Relaxed structures: amorphous SiO2/HfO2 with an oxide layer of 50% Ag and 50% Ta

Each slab has the added oxide between SiO2 below and HfO2 above. Learned potentials melted, quenched and relaxed it. DFT then relaxed only its middle, for up to 12 steps.

A slab (Ag4Hf24O108Si24Ta4), relaxed in r2SCAN:
164
Lattice="10.5 0 0 0 10.5 0 0 0 29" pbc="T T F"
O 8.751 1.072 5.113
O 0.899 1.515 5.23
O 9.747 3.645 5.321
O 7.981 8.925 5.391
O 6.188 0.344 5.591
O 3.649 1.097 5.645
O 9.071 6.394 5.597
Si 9.928 2.061 5.701
Si 7.746 10.481 5.83
O 7.373 4.471 5.97
Si 8.949 4.845 6.102
Si 2.13 1.106 6.229
Si 8.864 7.868 6.272
Si 5.07 1.144 6.443
O 10.311 8.581 6.351
O 5.533 2.681 6.61
O 1.906 10.106 6.805
Si 6.373 3.944 7.12
O 9.815 1.931 7.33
O 8.029 0.079 7.436
O 2.064 2.247 7.362
O 5.334 5.141 7.461
Si 0.784 9.171 7.488
O 9.45 4.824 7.659
O 8.181 7.773 7.757
O 4.922 0.519 7.943
O 1.421 7.861 8.174
Si 9.256 0.728 8.269
O 7.304 3.575 8.414
O 10.433 10.126 8.5
O 3.167 4.187 8.61
Si 4.35 5.271 8.729
Si 2.384 2.801 8.825
O 3.718 6.763 8.809
Si 8.496 4.564 8.949
Si 2.18 7.034 9.312
Si 7.909 7.455 9.32
O 7.692 5.874 9.384
Si 4.53 0.759 9.499
O 1.2 5.788 9.626
O 8.872 1.318 9.701
O 3.277 1.764 9.656
O 1.118 3.14 9.725
O 5.094 4.901 10.094
O 6.548 7.971 10.081
O 5.798 1.448 10.218
O 9.456 4.303 10.219
O 9.144 7.958 10.258
O 3.969 9.943 10.252
Si 0.559 4.495 10.39
O 2.471 7.844 10.677
Si 9.094 1.252 11.33
Si 3.493 8.891 11.373
Si 6.151 1.929 11.727
Si 5.101 4.862 11.696
Si 6.282 7.626 11.679
O 9.008 10.182 11.705
Si 9.072 8.603 11.767
O 10.368 1.949 11.928
O 0.991 4.711 11.93
O 7.737 1.92 11.967
O 4.851 8.315 12.043
O 5.681 3.432 12.128
O 6.077 6.076 12.12
O 3.608 5 12.319
O 7.659 8.084 12.431
Ag 1.737 1.404 12.609
O 10.424 8.206 12.567
O 2.477 9.365 12.597
O 5.32 0.933 12.692
Si 2.138 5.238 12.941
O 1.991 6.813 13.291
Si 1.363 8.318 13.305
O 3.171 1.956 14.332
O 1.859 4.435 14.334
Hf 5.037 0.936 14.597
O 1.233 8.779 14.836
O 5.905 9.65 14.769
O 7.609 4.747 15.051
O 6.674 1.958 15.195
Ta 1.621 2.627 15.241
O 10.05 2.983 15.197
O 5.786 6.905 15.26
Ag 0.521 5.961 15.43
O 9.122 7.063 15.358
Ta 8.184 3.07 15.515
O 1.064 0.887 15.682
O 3.873 10.318 15.94
Ta 7.567 6.472 16.009
Ta 5.205 8.539 16.096
Hf 2.026 9.741 16.392
O 3.379 7.912 16.499
O 2.377 3.107 16.855
O 7.043 8.211 16.855
O 8.074 3.233 17.316
Ag 10.244 7.338 17.71
O 7.929 5.932 17.882
Ag 10.308 1.912 17.99
O 2.052 0.754 18.076
O 8.152 0.782 18.199
O 5.088 3.514 18.248
O 1.74 6.084 18.192
O 1.5 8.824 18.204
O 5.086 8.858 18.157
O 5.052 1.033 18.282
Hf 3.406 2.294 18.444
O 5.04 6.35 18.407
Hf 6.739 2.203 18.594
Hf 3.229 7.437 18.551
Hf 6.795 7.653 18.838
O 8.711 8.42 18.994
O 10.241 3.865 19.307
O 3.03 3.733 19.75
Hf 8.616 4.992 19.744
Hf 1.682 10.206 19.749
Hf 5.024 4.888 19.757
Hf 1.378 4.999 19.794
Hf 4.976 10.16 19.816
Hf 8.43 10.174 19.806
O 7.012 3.736 19.88
O 3.302 8.933 20.004
O 10.316 0.463 20.185
O 6.619 9.053 20.225
O 3.281 1.026 20.263
O 6.705 1.048 20.307
O 3.282 6.201 20.29
O 6.808 6.211 20.305
O 10.224 6.202 20.332
O 1.521 5.043 21.945
O 5.013 5.035 21.942
O 8.514 5.037 21.94
O 1.514 10.292 21.94
O 5.015 10.287 21.938
O 8.519 10.286 21.939
O 1.516 2.32 22.131
O 5.016 2.313 22.135
O 8.518 2.313 22.134
O 1.518 7.569 22.134
O 5.016 7.562 22.137
O 8.518 7.563 22.135
Hf 3.264 1.202 22.42
Hf 6.766 1.2 22.422
Hf 10.268 1.201 22.424
Hf 3.266 6.45 22.429
Hf 6.766 6.449 22.426
Hf 10.268 6.452 22.424
Hf 1.517 3.786 23.526
Hf 5.016 3.785 23.526
Hf 8.517 3.784 23.524
Hf 1.517 9.038 23.524
Hf 5.017 9.036 23.523
Hf 8.518 9.036 23.523
O 3.264 2.637 23.95
O 6.767 2.636 23.948
O 3.267 5.08 23.905
O 6.765 5.078 23.898
O 10.264 5.078 23.896
O 6.767 7.888 23.949
O 3.265 10.331 23.893
O 6.766 10.328 23.895
O 10.265 10.329 23.899
O 10.268 2.637 23.952
O 3.267 7.89 23.953
O 10.268 7.887 23.951

A slab (Ag4Hf24O108Si24Ta4), relaxed in r2SCAN:
164
Lattice="10.5 0 0 0 10.5 0 0 0 30" pbc="T T F"
O 8.5 3.417 5.291
O 6.526 1.433 5.81
Si 7.221 2.867 6.211
O 3.839 0.305 6.379
O 5.876 3.805 6.424
Si 9.366 3.855 6.681
Si 5.399 0.698 6.776
O 9.153 5.465 6.833
O 0.466 3.497 6.901
O 6.089 9.77 7.044
O 1.533 9.385 7.23
Si 2.679 0.043 7.527
O 3.312 3.668 7.524
O 8.234 2.994 7.563
O 7.688 7.738 7.621
Si 4.943 3.433 7.734
O 1.906 1.447 7.759
Si 1.785 3.06 7.826
O 5.182 1.82 7.966
Si 8.811 6.591 7.954
O 10.291 7.312 8.146
Si 6.584 8.789 8.211
Si 1.046 8.331 8.409
O 5.242 8.067 8.834
O 5.672 4.279 8.914
O 2.461 7.602 8.853
O 3.459 9.999 8.873
O 8.081 5.749 9.152
O 1.367 3.552 9.322
O 7.314 9.8 9.26
Si 3.756 8.474 9.405
O 0.505 9.265 9.623
Si 6.933 4.774 9.881
O 8.817 1.211 10.261
Si 7.951 10.374 10.581
O 7.657 3.539 10.709
Si 1.118 4.016 10.815
O 6.179 5.7 10.979
O 3.721 8.728 11.018
O 1.039 5.57 11.094
Si 8.839 2.529 11.221
O 10.22 3.309 11.171
O 8.87 9.155 11.159
Si 10.49 9.249 11.172
O 6.741 0.341 11.527
Ag 3.244 5.948 11.644
O 2.352 3.348 11.679
O 3.104 0.831 11.881
O 0.675 8 11.959
O 0.278 0.078 12.052
Ag 9.552 5.977 12.061
Si 3.591 9.815 12.248
Si 6.261 5.709 12.632
Si 2.529 2.122 12.696
O 8.985 1.898 12.759
O 5.585 4.246 13.041
Si 6.294 0.269 13.068
O 7.747 5.96 13.122
O 5.051 6.7 13.109
O 4.941 9.9 13.089
Si 10.27 1.009 13.303
Si 1.542 7.957 13.347
O 2.509 9.244 13.284
O 1.155 1.875 13.537
O 6.025 1.757 13.619
O 3.59 2.606 13.841
O 2.311 6.638 13.816
O 7.398 10.043 13.94
Si 5.171 3.05 14.008
O 0.465 8.288 14.513
O 9.915 0.286 14.719
Ag 9.679 6.358 14.94
Hf 4.132 6.828 14.937
O 5.297 3.52 15.562
O 6.014 6.524 15.611
O 3.824 8.614 15.709
Hf 8.002 10.414 15.762
Ag 2.793 1.605 15.89
O 8.792 8.412 16.164
Hf 0.23 9.213 16.249
O 7.074 1.48 16.317
O 8.475 3.718 16.4
O 6.446 9.267 16.445
O 3.109 5.926 16.491
Ta 7.178 7.38 16.844
O 0.419 5.028 16.936
O 0.18 2.471 17.018
Hf 6.622 3.192 16.976
O 1.367 0.184 17.106
O 4.444 0.675 17.224
Si 9.835 3.838 17.234
O 1.139 7.747 17.194
O 8.357 6.027 17.278
Ta 4.676 9.309 17.253
O 9.455 0.05 17.401
Si 0.194 1.067 17.844
Ta 1.801 6.09 17.77
O 5.216 7.392 17.86
O 5.869 2.315 18.682
O 9.454 4.032 18.82
O 3.072 4.589 18.804
O 7.48 7.78 18.783
O 3.452 9.534 18.802
O 6.454 4.845 18.904
O 5.962 9.952 18.924
Hf 4.658 5.903 19.248
O 2.888 1.671 19.308
O 2.696 6.939 19.31
Ta 4.611 0.846 19.362
O 0.085 1.443 19.408
Hf 8.442 5.941 19.386
O 10.255 6.842 19.439
Hf 2.974 3.319 20.415
Hf 6.562 8.666 20.424
Hf 9.75 2.901 20.521
Hf 6.491 3.25 20.476
Hf 3.062 8.551 20.483
O 8.004 2.019 20.554
O 4.898 7.37 20.572
Hf 9.768 8.431 20.605
O 4.822 2.039 20.877
O 1.142 3.952 20.913
O 4.65 4.595 20.908
O 1.169 9.252 20.897
O 8.253 9.743 20.931
O 8.218 4.523 20.959
O 8.156 7.197 20.987
O 4.601 9.922 20.988
O 2.93 3.28 22.626
O 6.427 3.284 22.629
O 9.933 3.287 22.625
O 2.932 8.531 22.617
O 6.432 8.535 22.622
O 9.931 8.537 22.625
O 2.933 0.558 22.82
O 6.434 0.563 22.814
O 9.933 0.563 22.812
O 2.931 5.806 22.813
O 6.433 5.81 22.816
O 9.93 5.814 22.823
Hf 1.179 4.695 23.108
Hf 4.681 4.691 23.107
Hf 8.182 4.697 23.11
Hf 1.182 9.945 23.104
Hf 4.683 9.945 23.104
Hf 8.183 9.946 23.104
Hf 2.932 2.029 24.21
Hf 6.433 2.028 24.21
Hf 9.934 2.03 24.206
Hf 2.933 7.279 24.201
Hf 6.433 7.282 24.205
Hf 9.932 7.284 24.21
O 1.181 0.88 24.633
O 4.685 0.882 24.631
O 8.183 0.88 24.632
O 1.178 3.322 24.582
O 4.678 3.324 24.586
O 8.184 3.322 24.58
O 1.184 6.133 24.634
O 4.682 6.132 24.628
O 8.18 6.134 24.639
O 1.184 8.574 24.576
O 4.681 8.573 24.575
O 8.181 8.576 24.578

A slab (Ag4Hf24O108Si24Ta4), relaxed in r2SCAN:
164
Lattice="10.5 0 0 0 10.5 0 0 0 29" pbc="T T F"
O 1.021 2.878 5.183
O 8.848 3.365 5.163
O 9.662 0.844 5.314
O 3.728 3.622 5.349
O 8.934 8.699 5.311
O 1.872 5.429 5.37
O 8.555 5.945 5.393
O 6.349 4.383 5.645
O 5.6 1.878 5.651
Si 10.038 2.383 5.703
Si 2.183 3.877 5.779
Si 7.954 4.515 5.909
O 3.03 7.819 5.997
Si 8.817 10.15 6.045
Si 5.149 3.364 6.097
Si 9.135 7.288 6.112
O 4.617 9.996 6.166
O 7.244 10.468 6.162
Si 1.817 6.752 6.325
O 0.26 7.228 6.29
Si 5.798 0.552 6.542
Si 4.233 8.568 6.832
O 5.679 7.827 7.027
O 10.024 2.492 7.331
O 2.139 3.711 7.4
O 8.171 4.303 7.525
O 8.223 7.359 7.471
O 9.385 9.998 7.547
O 4.959 3.397 7.725
O 2.187 6.271 7.837
O 5.723 0.973 8.124
Si 6.803 7.678 8.196
Si 9.48 3.697 8.273
O 3.749 8.803 8.346
O 1.15 9.013 8.344
O 0.044 4.913 8.376
Si 1.66 4.864 8.432
Si 10.202 9.527 8.828
Si 5.229 2.293 8.887
O 6.333 6.465 9.156
O 7.055 8.937 9.242
Si 2.466 8.781 9.263
O 9.513 8.34 9.705
O 6.419 2.843 9.776
O 8.952 3.406 9.791
O 10.318 0.279 9.89
O 4.029 1.877 9.897
O 2.164 4.597 9.943
O 2.565 7.474 10.207
O 2.567 10.034 10.253
Si 8.116 8.682 10.485
Si 7.556 3.534 10.635
Si 6.398 6.413 10.78
O 6.999 4.967 11.13
O 7.505 7.469 11.339
O 4.96 6.861 11.374
Si 10.016 0.083 11.486
Si 3.923 1.963 11.521
O 8.539 9.864 11.525
Si 2.388 4.492 11.563
Si 3.395 7.25 11.59
O 3.677 3.526 11.827
Si 2.346 9.966 11.846
O 7.699 2.687 12
O 0.76 9.746 12.149
O 2.701 5.947 12.231
O 2.829 0.968 12.252
O 5.299 1.547 12.261
O 9.971 1.439 12.351
O 1.206 3.819 12.376
O 3.182 8.665 12.416
Si 8.827 2.3 13.108
O 9.355 3.614 13.796
Ta 6.132 1.994 13.901
O 7.9 1.349 14.071
Hf 0.795 3.492 14.298
O 6.017 3.757 14.273
O 5.104 1.063 15.12
O 2.537 2.999 15.306
O 1.067 5.133 15.267
O 0.048 1.918 15.426
O 4.55 5.699 15.448
Ag 0.854 7.882 15.568
O 10.037 9.614 15.607
Ag 8.616 7.939 15.754
Ta 6.179 4.811 16.096
O 7.323 6.267 16.07
Hf 3.018 4.902 16.276
Hf 3.7 1.71 16.362
O 2.156 0.255 16.5
O 7.352 3.357 16.51
Ta 0.215 0.535 16.582
Ag 10.035 5.293 16.721
O 2.273 6.782 16.723
O 4.521 3.481 16.8
O 9.251 0.688 17.922
O 6.115 5.077 18.096
O 1.135 8.725 18.234
O 3.944 1.132 18.255
O 8.706 5.069 18.314
O 3.213 5.227 18.34
O 8.863 8.396 18.261
O 6.362 8.484 18.278
O 6.688 1.43 18.432
O 1.071 1.456 18.391
Hf 7.524 3.351 18.523
O 3.623 8.585 18.451
Ta 2.401 7.075 18.591
Hf 7.564 6.739 18.695
Hf 7.529 10.098 18.677
Hf 2.363 10.313 18.798
O 0.888 6.704 19.665
Hf 10.147 1.226 19.821
Ag 0.112 4.598 19.771
Hf 4.717 4.897 19.817
Hf 10.198 8.377 19.815
Hf 5.083 1.536 19.9
Hf 5.054 8.46 19.912
O 8.957 2.873 19.982
O 6.136 3.371 19.98
O 6.044 6.642 20.051
O 0.892 10.153 20.243
O 6.147 10.193 20.171
O 3.678 3.178 20.328
O 3.549 6.776 20.278
O 8.731 6.952 20.323
O 8.816 10.177 20.272
O 3.636 10.278 20.378
O 4.763 1.464 21.984
O 10.01 1.461 21.964
O 4.761 4.963 21.983
O 10.011 4.956 21.968
O 4.764 8.458 21.982
O 10.011 8.462 21.966
O 2.235 1.46 22.171
O 7.482 1.457 22.168
O 2.237 4.957 22.174
O 7.482 4.959 22.161
O 2.238 8.462 22.173
O 7.483 8.457 22.158
Hf 8.6 3.209 22.446
Hf 8.601 6.708 22.446
Hf 8.599 10.208 22.445
Hf 3.353 3.208 22.469
Hf 3.354 6.71 22.466
Hf 3.352 10.211 22.466
Hf 0.759 1.458 23.554
Hf 6.018 1.456 23.565
Hf 0.763 4.955 23.556
Hf 6.019 4.958 23.563
Hf 0.762 8.459 23.554
Hf 6.02 8.455 23.561
O 4.724 3.212 23.943
O 9.968 3.207 23.921
O 4.723 6.71 23.942
O 9.969 6.709 23.92
O 4.723 10.211 23.938
O 9.967 10.214 23.92
O 1.91 3.205 23.99
O 7.167 3.209 23.979
O 1.909 6.708 23.983
O 7.167 6.708 23.977
O 1.908 10.209 23.987
O 7.166 10.202 23.979

A slab (Ag4Hf24O108Si24Ta4), relaxed in r2SCAN:
164
Lattice="10.5 0 0 0 10.5 0 0 0 29" pbc="T T F"
O 0.058 4.29 5.061
O 0.013 8.662 5.053
O 8.322 10.027 5.131
O 9.067 2.102 5.169
O 1.52 6.485 5.303
O 8.272 7.332 5.326
O 2.605 4.09 5.426
O 2.578 8.879 5.392
O 6.614 1.457 5.45
O 8.034 4.657 5.523
Si 9.26 3.594 5.73
Si 9.034 8.709 5.702
Si 8.101 0.973 5.805
Si 1.323 4.971 5.8
Si 1.286 8.006 5.781
O 4.821 10.1 5.816
O 4.25 2.17 5.91
O 4.728 7.453 5.947
O 4.949 4.838 6.248
Si 3.943 8.838 6.242
Si 5.319 1.043 6.306
Si 3.852 3.66 6.338
Si 8.076 6.075 6.33
Si 5.199 6.271 6.953
O 6.773 6.34 7.214
O 9.481 3.463 7.347
O 9.126 8.83 7.327
O 8.233 0.871 7.428
O 1.112 4.947 7.428
O 9.29 6.03 7.411
O 1.049 8.034 7.393
O 3.565 8.89 7.822
O 5.707 0.946 7.896
O 3.523 3.583 7.898
Si 10.117 4.784 8.051
Si 10.39 8.672 8.329
O 4.507 6.543 8.4
Si 7.152 0.854 8.647
O 1.491 1.993 8.675
Si 2.939 2.642 9.04
O 0.399 10.06 9.02
Si 4.021 7.914 9.104
O 9.865 7.673 9.461
O 7.299 9.981 9.466
O 3.721 1.29 9.632
O 10.266 4.764 9.629
Si 0.632 1.034 9.652
O 7.228 2.035 9.742
O 9.747 1.759 9.93
O 5.376 8.319 9.948
O 2.747 7.628 10.135
O 2.832 3.239 10.601
Si 6.645 9.095 10.637
Si 8.455 2.217 10.799
Si 9.536 7.715 11.026
O 1.493 0.983 11.079
Si 3.017 1.658 11.088
O 8.458 3.791 11.184
Si 9.813 4.702 11.197
O 8.026 8.38 11.261
O 9.465 6.237 11.636
Si 2.15 8.193 11.564
O 0.483 8.436 11.568
O 3.117 9.487 11.725
O 5.853 9.921 11.816
O 8.482 1.272 12.095
O 0.34 4.021 12.19
O 3.947 1.273 12.337
Si 4.376 10.184 12.483
Ag 10.348 0.061 12.861
O 2.405 7.343 12.953
Ag 2.105 4.484 13.211
Ag 7.165 0.947 13.705
Ag 9.761 2.623 13.727
O 4.388 9.74 13.991
O 1.012 9.103 14.382
O 3.686 4.886 14.513
Si 2.044 7.804 14.497
O 9.161 7.017 14.851
O 8.682 3.887 15.165
O 5.964 3.36 15.333
O 9.229 10.224 15.262
O 6.425 10.272 15.296
O 1.101 6.782 15.351
O 3.22 8.167 15.537
Ta 9.986 8.516 15.568
O 0.937 3.877 15.725
Hf 10.019 5.283 15.722
O 5.835 7.478 15.706
Ta 4.945 9.157 15.77
Ta 4.449 4.237 15.984
Hf 7.476 3.458 16.68
Hf 7.768 0.067 16.777
O 8.55 8.476 16.932
O 4.01 0.078 16.953
O 3.595 2.828 17.012
O 8.735 1.884 17.147
O 8.395 5.317 17.166
O 6.304 1.637 17.3
O 5.8 4.979 17.312
O 0.641 8.659 17.252
O 3.181 5.408 17.368
Hf 6.891 6.947 17.367
O 1.072 1.524 17.496
Hf 1.545 3.55 17.575
O 0.418 5.562 17.622
O 6.119 9.076 17.578
Hf 2.094 10.322 17.827
Hf 1.924 6.941 18.076
O 3.149 8.56 18.281
Ta 4.792 1.549 18.439
O 8.629 10.338 18.612
O 10.29 3.432 18.717
Hf 9.924 1.442 18.91
O 5.478 6.922 18.881
O 8.271 7.129 18.885
Hf 9.61 8.619 18.986
Hf 4.361 5.09 19.116
Hf 9.371 5.303 19.194
O 3.095 0.806 19.275
Hf 4.922 8.831 19.265
O 5.111 3.156 19.364
O 2.563 3.874 19.439
O 0.678 10.168 19.382
O 5.712 0.264 19.545
O 7.754 4.089 19.596
O 0.509 7.225 19.563
O 2.934 6.432 19.824
O 8.681 1.342 20.586
O 0.731 1.801 20.726
O 3.671 9.269 20.813
O 0.386 4.98 20.854
O 8.727 6.111 20.938
O 8.899 8.941 20.994
O 5.31 5.325 21.054
O 6.214 8.699 21.135
Hf 2.103 0.148 21.335
Hf 1.818 3.494 21.3
Hf 6.802 3.806 21.321
Hf 7.244 0.045 21.403
O 6.107 1.885 21.475
Hf 1.709 6.755 21.557
O 1.252 8.724 21.671
O 3.13 2.044 21.827
Hf 7.381 7.228 22.082
Hf 9.801 1.73 22.245
O 2.746 4.95 22.306
O 8.435 3.225 22.367
Hf 9.59 5.038 22.463
Hf 4.589 8.865 22.538
Hf 9.974 9.008 22.704
O 7.312 5.301 22.769
O 3.293 7.278 22.764
O 8.624 0.186 22.911
O 0.622 0.28 22.856
Hf 4.716 1.635 22.908
O 0.398 3.418 22.888
Hf 4.6 5.538 22.869
O 0.173 6.698 22.948
O 5.908 10.445 23.029
O 3.394 10.427 23.068
O 5.678 7.251 23.302
O 5.047 3.585 23.383
O 8.44 7.986 23.475

A slab (Ag4Hf24O108Si24Ta4), relaxed in r2SCAN:
164
Lattice="10.5 0 0 0 10.5 0 0 0 29" pbc="T T F"
O 4.976 3.59 5.154
O 7.311 4.863 5.206
O 5.118 6.359 5.215
O 6.064 8.851 5.267
O 5.819 0.955 5.356
O 8.28 0.032 5.487
O 0.345 1.408 5.533
O 8.697 2.614 5.46
O 3.318 1.573 5.633
Si 5.746 4.946 5.671
Si 4.845 2.131 5.906
Si 5.002 7.804 5.944
O 3.46 8.271 5.87
Si 6.719 10.214 5.891
Si 9.296 1.217 6.037
Si 8.514 4.124 6.018
O 9.864 5.05 5.964
Si 1.825 1.175 6.211
O 1.703 10.051 6.216
O 1.164 7.209 6.422
Si 2.095 8.552 6.696
Si 0.31 5.913 6.996
O 5.679 4.941 7.304
O 5.481 2.404 7.417
O 1.847 2.175 7.499
O 7.958 3.794 7.515
O 5.318 7.782 7.544
O 6.62 9.999 7.529
O 9.252 0.925 7.666
O 1.253 4.799 7.728
Si 6.4 3.652 7.988
O 9.771 6.56 8.021
O 2.117 8.838 8.295
Si 1.799 3.466 8.477
Si 5.643 9.071 8.478
O 8.858 8.914 8.695
O 3.327 3.958 8.759
O 4.357 10.012 8.796
Si 9.042 0.017 8.998
Si 9.482 7.491 9.291
Si 2.976 9.548 9.442
O 5.827 3.76 9.572
O 10.355 0.195 9.94
O 7.803 0.561 9.93
O 1.222 2.902 9.872
O 6.185 8.501 9.912
O 2.517 0.443 10.111
Si 4.26 4.018 10.069
O 8.373 6.592 10.084
O 0.26 7.631 10.272
O 3.299 8.257 10.328
Si 2.175 1.903 10.776
O 4.112 5.53 10.77
O 3.552 2.81 11.029
Si 3.584 7.006 11.286
Si 6.21 8.443 11.54
Si 0.106 0.173 11.555
Si 7.659 0.638 11.559
Si 8.347 6.306 11.672
O 1.147 1.397 11.951
O 7.226 2.131 12.001
O 7.862 4.8 12.027
O 2.118 6.805 11.97
Si 0.62 7.605 11.95
O 0.712 9.27 12.043
O 6.571 9.977 12.027
O 4.829 7.733 12.149
O 9.123 0.342 12.217
O 7.326 7.467 12.213
O 9.801 6.616 12.329
Si 7.525 3.451 12.915
O 6.085 3.757 13.657
O 0.808 7.701 13.818
O 8.66 3.186 14.016
Ag 2.674 6.789 14.515
Ag 9.202 5.043 14.847
Ag 5.389 8.12 14.806
O 4.573 5.936 15.014
Ta 5.135 4.234 15.205
Ta 10.351 8.241 15.298
O 9.081 9.637 15.262
O 3.373 9.073 15.448
O 3.624 3.181 15.507
O 9.372 6.849 15.813
O 1.632 0.962 16.261
Ag 8.624 2.774 16.269
O 6.838 1.008 16.7
O 6.166 4.157 16.735
O 1.059 8.536 16.741
O 6.533 8.431 16.804
Hf 7.859 9.827 16.824
O 1.34 3.993 16.873
Ta 2.711 9.909 16.875
Ta 2.483 2.51 16.962
O 3.913 0.95 17.104
Hf 5.582 1.131 18.235
O 4.168 9.229 18.231
O 9.271 9.304 18.225
O 4.21 3.109 18.281
O 9.441 3.298 18.278
O 7.051 6.213 18.425
O 1.787 6.383 18.426
Hf 0.523 4.617 18.645
O 4.564 6.229 18.551
O 9.832 6.295 18.594
Hf 5.843 7.865 18.665
O 1.73 9.845 18.737
O 1.813 2.286 18.801
Hf 5.869 4.562 18.763
Hf 0.596 8 18.803
O 6.756 10.103 18.933
O 6.687 2.531 19.096
Hf 3.222 2.891 20.049
Hf 8.516 2.898 19.973
Hf 3.12 6.249 19.976
Hf 8.388 6.255 19.995
Hf 3.226 9.557 20.041
Hf 8.439 9.662 20.046
O 1.985 4.527 20.123
O 7.236 7.965 20.197
O 4.221 0.97 20.262
O 7.278 4.577 20.277
O 9.258 1.011 20.43
O 1.975 7.95 20.362
O 4.53 4.498 20.493
O 9.815 4.492 20.514
O 4.544 8.015 20.481
O 9.79 8.103 20.491
O 3.312 2.763 22.16
O 8.563 2.758 22.159
O 3.315 6.255 22.154
O 8.562 6.26 22.154
O 3.312 9.772 22.152
O 8.561 9.771 22.15
O 5.838 2.757 22.348
O 0.586 9.762 22.348
O 0.588 2.761 22.358
O 0.585 6.258 22.351
O 5.836 6.253 22.355
O 5.835 9.757 22.352
Hf 4.719 1.008 22.64
Hf 9.969 1.01 22.643
Hf 4.72 4.504 22.645
Hf 9.972 4.507 22.646
Hf 4.725 8.006 22.642
Hf 9.973 8.01 22.638
Hf 2.056 2.759 23.745
Hf 7.303 2.755 23.741
Hf 2.058 6.258 23.737
Hf 7.308 6.254 23.74
Hf 2.057 9.762 23.735
Hf 7.308 9.759 23.737
O 3.346 1.01 24.114
O 8.595 1.007 24.115
O 3.348 4.509 24.118
O 8.595 4.509 24.114
O 3.349 8.011 24.107
O 8.6 8.011 24.107
O 0.904 1.008 24.169
O 6.152 1.008 24.166
O 0.907 4.511 24.172
O 6.155 4.503 24.17
O 0.91 8.01 24.16
O 6.161 8.005 24.166

A slab (Ag4Hf24O108Si24Ta4), relaxed in r2SCAN:
164
Lattice="10.5 0 0 0 10.5 0 0 0 30" pbc="T T F"
O 4.485 0.013 5.165
O 4.401 7.62 5.228
O 4.502 2.638 5.712
O 2.312 8.982 5.806
Si 3.951 9.093 5.764
O 3.802 5.15 5.907
Si 5.057 1.201 6.162
O 6.688 1.162 6.327
O 2.048 3.235 6.54
Si 4.222 6.594 6.509
Si 3.596 3.694 6.556
O 0.42 6.954 6.942
Si 1.615 8.083 7.015
O 8.996 0.065 7.214
O 10.227 4.294 7.165
O 4.698 9.013 7.228
O 5.656 6.439 7.251
O 8.428 6.353 7.441
O 2.917 7.122 7.423
Si 7.608 0.792 7.643
Si 0.862 3.185 7.64
O 4.47 0.941 7.68
Si 9.959 5.845 7.681
O 0.477 1.61 7.823
O 0.916 9.347 7.816
Si 10.395 0.1 8.077
O 4.059 3.789 8.103
Si 6.963 6.134 8.143
O 6.933 4.547 8.434
Si 5.059 10.08 8.376
O 8.03 2.126 8.515
O 6.671 10.283 8.542
O 1.39 3.783 9.067
O 10.13 5.706 9.303
Si 7.245 3.301 9.361
O 4.181 9.757 9.613
O 9.881 10.387 9.609
Si 4.376 3.526 9.668
O 7.174 6.598 9.742
O 5.808 2.757 9.843
Si 0.688 4.779 10.139
O 4.412 5.083 10.258
O 3.413 2.458 10.422
O 7.923 4.081 10.649
O 1.672 5.862 10.779
O 2.494 8.294 11.02
Si 3.871 9.129 11.033
Si 7.559 5.645 11.064
O 4.959 7.871 11.139
Si 9.588 10.452 11.197
O 0.176 3.877 11.348
Si 4.807 6.234 11.363
O 9.63 1.524 11.601
O 8.152 9.908 11.739
Si 3.249 1.62 11.833
Si 2.174 6.938 11.832
O 3.676 0.002 11.896
O 0.246 9.609 11.939
O 6.191 5.69 11.97
O 8.7 6.115 12.11
O 1.667 1.755 12.157
Si 0.249 2.517 12.234
O 3.557 6.25 12.442
O 4.124 2.358 12.933
O 6.442 0.89 13.041
O 1.235 7.356 13.05
Si 7.461 10.13 13.22
Si 0.372 8.768 13.315
Ag 7.911 2.826 13.352
O 9.392 8.138 13.57
O 10.293 2.911 13.716
Si 8.79 6.632 13.677
O 6.528 8.866 13.712
Ag 3.931 4.407 14.004
O 8.481 0.032 14.412
O 1.17 9.622 14.402
Hf 5.316 1.657 14.488
O 7.371 6.44 14.46
O 9.883 5.875 14.632
O 5.982 3.519 14.73
O 3.959 8.255 14.955
Ta 5.765 7.746 15.109
O 2.04 3.783 15.158
Ag 2.288 6.165 15.152
O 3.552 0.84 15.291
Hf 10.437 3.987 15.461
O 8.447 3.708 15.696
O 5.35 5.968 15.783
O 6.416 0.793 15.911
Hf 2.494 9.4 15.929
O 8.781 8.518 16.081
Ta 6.953 4.738 16.156
O 1.206 7.801 16.235
Hf 2.376 2.129 16.381
Ta 7.936 10.255 16.352
Ta 9.97 7.145 16.627
O 6.13 8.659 16.639
O 0.58 2.832 17.045
O 0.065 5.293 17.062
O 8.037 6.049 17.136
O 1.827 0.359 17.212
O 9.099 0.902 17.18
Ag 3.809 5.257 17.273
O 6.096 3.701 17.433
O 3.157 8.881 17.916
O 3.373 2.424 18.004
O 9.92 7.652 18.348
O 7.45 9.908 18.32
O 5.002 0.47 18.393
Hf 0.754 4.07 18.739
O 2.211 5.593 18.735
O 4.903 7.067 18.668
Hf 5.694 8.982 18.825
Hf 5.304 2.492 18.895
Hf 3.064 0.225 18.985
Hf 8.688 0.871 19.205
Hf 8.546 6.458 19.284
Hf 2.88 7.386 19.438
O 7.24 5.031 19.482
O 10.008 2.353 19.657
O 6.954 1.858 19.917
O 4.589 4.168 19.935
O 10.07 5.145 19.88
O 6.978 7.692 20.045
Hf 5.635 5.901 20.185
O 4.104 9.382 20.223
O 9.64 10.087 20.221
O 1.792 3.277 20.253
O 1.369 7.961 20.413
O 1.888 0.441 20.608
O 4.324 1.739 20.674
O 9.417 7.18 21.051
O 3.952 6.874 21.196
Hf 0.555 1.92 21.368
Hf 3.297 3.623 21.592
Hf 0.083 8.959 21.717
Hf 6.03 1.772 21.894
Hf 0.22 5.532 21.879
O 6.572 5.781 21.956
O 6.783 10.369 22.01
O 2.238 5.24 22.154
Hf 3.142 0.149 22.39
O 10.332 3.573 22.436
O 10.29 0.405 22.532
Hf 8.004 7.192 22.471
O 2.389 2.077 22.562
O 7.811 2.28 22.727
O 5.023 3.701 22.664
O 1.856 9.204 22.693
O 0.77 7.115 22.941
Hf 2.861 7.272 22.945
O 8.946 8.871 23.088
O 4.858 0.891 23.213
O 9.067 5.614 23.177
Hf 8.58 0.529 23.648
O 3.978 9.005 23.645
Hf 5.897 9.456 23.627
Hf 5.665 5.414 23.687
O 6.463 7.484 23.797
Hf 8.704 3.656 23.862
O 3.911 6.145 24.189
O 7.05 4.415 24.661
O 9.302 2.001 24.766
O 7.138 10.337 24.817
